Relaxed structures: BaHfAs2

In BaHfAs2, every Hf atom was replaced by Ti, Zr, Nb or Ta. Each began in the structure of BaHfAs2, and the atoms and the lattice relaxed within its symmetry.

BaHfAs2 (P63/mmc), relaxed in r2SCAN (VASP):
{"group": "P6_3/mmc", "cell": {"a": 4.059, "c": 14.757}, "sites": [["As", "4f", "1/3", "2/3", 0.5986], ["Ba", "2c", "1/3", "2/3", 0.25], ["Hf", "2a", 0, 0, 0]]}

BaHfAs2 (P63/mmc), relaxed in PBEsol (GPAW):
{"group": "P6_3/mmc", "cell": {"a": 4.017, "c": 14.629}, "sites": [["As", "4f", "1/3", "2/3", 0.5993], ["Ba", "2c", "1/3", "2/3", 0.25], ["Hf", "2a", 0, 0, 0]]}

BaHfAs2 (P63/mmc), relaxed in LDA (VASP):
{"group": "P6_3/mmc", "cell": {"a": 3.964, "c": 14.533}, "sites": [["As", "4f", "1/3", "2/3", 0.5998], ["Ba", "2c", "1/3", "2/3", 0.25], ["Hf", "2a", 0, 0, 0]]}

BaHfAs2 (P63/mmc), relaxed in vdW-DF2 (VASP):
{"group": "P6_3/mmc", "cell": {"a": 4.196, "c": 15.099}, "sites": [["As", "4f", "1/3", "2/3", 0.5986], ["Ba", "2c", "1/3", "2/3", 0.25], ["Hf", "2a", 0, 0, 0]]}

BaTiAs2 (P63/mmc), relaxed in PBEsol (GPAW):
{"group": "P6_3/mmc", "cell": {"a": 3.907, "c": 14.384}, "sites": [["As", "4f", "1/3", "2/3", 0.5937], ["Ba", "2c", "1/3", "2/3", 0.25], ["Ti", "2a", 0, 0, 0]]}

BaTiAs2 (P63/mmc), relaxed in vdW-DF2 (VASP):
{"group": "P6_3/mmc", "cell": {"a": 4.104, "c": 14.856}, "sites": [["As", "4f", "1/3", "2/3", 0.5936], ["Ba", "2c", "1/3", "2/3", 0.25], ["Ti", "2a", 0, 0, 0]]}

BaZrAs2 (P63/mmc), relaxed in PBEsol (GPAW):
{"group": "P6_3/mmc", "cell": {"a": 4.028, "c": 14.668}, "sites": [["As", "4f", "1/3", "2/3", 0.6003], ["Ba", "2c", "1/3", "2/3", 0.25], ["Zr", "2a", 0, 0, 0]]}

BaZrAs2 (P63/mmc), relaxed in vdW-DF2 (VASP):
{"group": "P6_3/mmc", "cell": {"a": 4.218, "c": 15.146}, "sites": [["As", "4f", "1/3", "2/3", 0.5998], ["Ba", "2c", "1/3", "2/3", 0.25], ["Zr", "2a", 0, 0, 0]]}

BaNbAs2 (P63/mmc), relaxed in PBEsol (GPAW):
{"group": "P6_3/mmc", "cell": {"a": 3.838, "c": 14.821}, "sites": [["As", "4f", "1/3", "2/3", 0.5981], ["Ba", "2c", "1/3", "2/3", 0.25], ["Nb", "2a", 0, 0, 0]]}

BaNbAs2 (P63/mmc), relaxed in vdW-DF2 (VASP):
{"group": "P6_3/mmc", "cell": {"a": 4.058, "c": 15.191}, "sites": [["As", "4f", "1/3", "2/3", 0.5974], ["Ba", "2c", "1/3", "2/3", 0.25], ["Nb", "2a", 0, 0, 0]]}

BaTaAs2 (P63/mmc), relaxed in PBEsol (GPAW):
{"group": "P6_3/mmc", "cell": {"a": 3.848, "c": 14.764}, "sites": [["As", "4f", "1/3", "2/3", 0.5977], ["Ba", "2c", "1/3", "2/3", 0.25], ["Ta", "2a", 0, 0, 0]]}

BaTaAs2 (P63/mmc), relaxed in LDA (VASP):
{"group": "P6_3/mmc", "cell": {"a": 3.803, "c": 14.664}, "sites": [["As", "4f", "1/3", "2/3", 0.5985], ["Ba", "2c", "1/3", "2/3", 0.25], ["Ta", "2a", 0, 0, 0]]}

BaTaAs2 (P63/mmc), relaxed in vdW-DF2 (VASP):
{"group": "P6_3/mmc", "cell": {"a": 4.057, "c": 15.136}, "sites": [["As", "4f", "1/3", "2/3", 0.5966], ["Ba", "2c", "1/3", "2/3", 0.25], ["Ta", "2a", 0, 0, 0]]}

BaTiAs2 (P63/mmc), held on the lattice of BaHfAs2, relaxed in r2SCAN (VASP):
{"group": "P6_3/mmc", "cell": {"a": 4.059, "c": 14.756}, "sites": [["As", "4f", "1/3", "2/3", 0.5924], ["Ba", "2c", "1/3", "2/3", 0.25], ["Ti", "2a", 0, 0, 0]]}

BaTiAs2 (P63/mmc), held on the lattice of BaHfAs2, relaxed in PBEsol (GPAW):
{"group": "P6_3/mmc", "cell": {"a": 4.017, "c": 14.629}, "sites": [["As", "4f", "1/3", "2/3", 0.5921], ["Ba", "2c", "1/3", "2/3", 0.25], ["Ti", "2a", 0, 0, 0]]}

BaTiAs2 (P63/mmc), held on the lattice of BaHfAs2, relaxed in vdW-DF2 (VASP):
{"group": "P6_3/mmc", "cell": {"a": 4.196, "c": 15.099}, "sites": [["As", "4f", "1/3", "2/3", 0.5927], ["Ba", "2c", "1/3", "2/3", 0.25], ["Ti", "2a", 0, 0, 0]]}
